Relaxed surfaces of PtRu3 (R-3m)

Miller indices refer to the conventional cell with roughly a = 2.7 Å, c = 105.4 Å. A slab's termination, or an adsorbate's site, needn't be the most stable one. Unless it was free, the lattice is the bulk crystal's, which may come from another functional.

A (0001) slab (4 Pt and 12 Ru atoms), relaxed in r2SCAN:
16
Lattice="2.7107 0 0 -1.3553 2.3475 0 0 0 47.1166" pbc="T T F"
Pt 0 0 7.204
Ru 0 1.565 9.494
Ru 1.355 0.783 11.558
Ru 0 1.565 13.693
Ru 1.355 0.783 15.787
Pt 0 0 18.093
Ru 0 1.565 20.405
Ru 1.355 0.783 22.496
Ru 0 1.565 24.621
Ru 1.355 0.783 26.712
Pt 0 0 29.024
Ru 0 1.565 31.329
Ru 1.355 0.783 33.423
Ru 0 1.565 35.558
Ru 1.355 0.783 37.623
Pt 0 0 39.912
